Relaxed structures from a DFT study of these cases:
- H2 adsorbed on amorphous SiO2 with 4.1 OH per nm², carrying the product of Mo(CO)6 → Mo(CO)5* + CO
- the reaction Mo(CO)5* + H2 → Mo(CO)5(H2) (which leaves the surface) on amorphous SiO2 with 4.1 OH per nm², carrying the product of Mo(CO)6 → Mo(CO)5* + CO
- the reaction Mo(CO)5* + H2 → Mo(CO)4(H2)* + CO on amorphous SiO2 with 4.1 OH per nm², carrying the product of Mo(CO)6 → Mo(CO)5* + CO

They can include metastable forms and reference structures, such as a clean host or a free molecule. Learned potentials proposed many of the starting structures, and made any amorphous part.

A slab (C5H14MoO65Si29), relaxed in r2SCAN+rVV10 with the first 34 atoms held:
114
Lattice="12.0481 0 0 -0.1842 12.0409 0 0 0 27.5" pbc="T T F"
H 6.495 8.504 6
H 1.397 2.37 6.221
H 5.891 4.253 6.189
H 11.44 11.547 6.236
O 0.269 11.59 6.618
O 0.771 2.226 6.933
O 8.161 3.645 7.092
H 10.634 4.226 7.212
Si 6.606 3.958 7.436
Si 6.571 8.685 7.449
Si 0.771 0.764 7.654
O 7.192 10.182 7.744
H 2.94 4.14 7.884
Si 9.444 3.98 8.027
O 5.941 2.668 8.148
O 7.549 7.546 8.092
O 5.076 8.57 8.086
O 2.237 0.405 8.21
O 6.488 5.182 8.481
O 9.145 0.083 8.704
O 11.695 0.874 8.784
O 9.067 5.368 8.81
O 3.884 10.753 8.875
O 9.703 2.679 8.951
Si 7.654 6.183 8.968
Si 7.948 10.878 9
Si 3.326 0.06 9.346
Si 10.2 1.178 9.301
Si 4.285 9.267 9.312
O 8.806 9.659 9.647
O 2.968 8.441 9.835
O 6.863 11.426 10.101
O 5.329 9.28 10.562
O 2.308 11.819 10.685
Si 3.026 4.303 9.33
O 3.029 5.899 9.449
O 4.47 1.163 9.659
Si 5.363 2.512 9.665
O 4.394 3.749 9.984
O 1.82 3.613 10.166
O 7.323 6.425 10.533
Si 2.856 7.018 10.57
O 6.537 2.595 10.794
O 10.35 1.097 10.903
Si 9.195 9.476 11.218
O 1.412 6.772 11.272
O 11.738 3.282 11.53
O 10.66 10.044 11.523
O 4.138 7.033 11.572
O 9.041 3.181 11.749
Si 1.306 3.326 11.677
O 9.009 7.96 11.718
Si 7.101 11.483 11.704
Si 10.459 2.377 11.901
Si 4.968 8.396 11.914
Si 7.619 2.423 11.985
Si 7.666 7.074 11.962
Si 2.017 0.292 12.141
O 7.969 0.847 12.067
O 8.158 10.342 12.108
O 1.961 1.927 12.217
O 0.337 11.813 12.407
O 6.414 7.976 12.503
O 1.678 4.58 12.667
O 5.856 11.307 12.72
Si 1.179 6.136 12.753
Si 11.392 10.629 12.841
O 3.988 9.246 12.87
O 7.97 6.008 13.135
O 4.678 4.582 13.201
O 2.793 11.618 13.231
O 10.715 1.873 13.401
O 11.717 6.161 13.362
O 0.165 9.356 13.406
O 7.131 2.764 13.491
O 1.949 7.225 13.698
O 10.332 11.311 13.896
Si 3.372 10.284 13.952
C 4.742 4.265 14.3
Si 1.146 8.488 14.37
H 7.992 10.282 14.423
Si 5.961 11.233 14.367
Si 10.317 0.786 14.525
Si 8.301 6.315 14.703
Si 7.348 1.876 14.848
O 9.711 7.119 14.776
O 7.127 10.206 14.844
O 6.278 0.687 14.931
Si 11.231 6.596 14.873
O 2.255 9.543 14.869
O 4.571 10.68 14.945
O 8.797 1.149 14.96
H 6.928 8.043 15.18
O 7.12 7.13 15.432
O 0.152 7.78 15.441
O 8.501 4.907 15.515
O 2.812 1.318 15.56
H 0.113 0.842 15.823
C 3.59 2.148 15.775
H 9.412 4.79 15.849
O 11.21 0.968 15.854
O 11.196 5.315 15.873
H 7.524 3.701 16.028
O 6.978 2.875 16.09
H -0.004 4.988 16.206
O 4.213 7.712 16.178
Mo 4.705 3.686 16.258
C 3.004 4.552 16.385
O 1.938 5.036 16.41
H 5.75 5.379 16.457
H 5.706 5.108 17.202
C 4.023 7.876 17.276
C 4.519 3.049 18.198
O 4.317 2.686 19.264
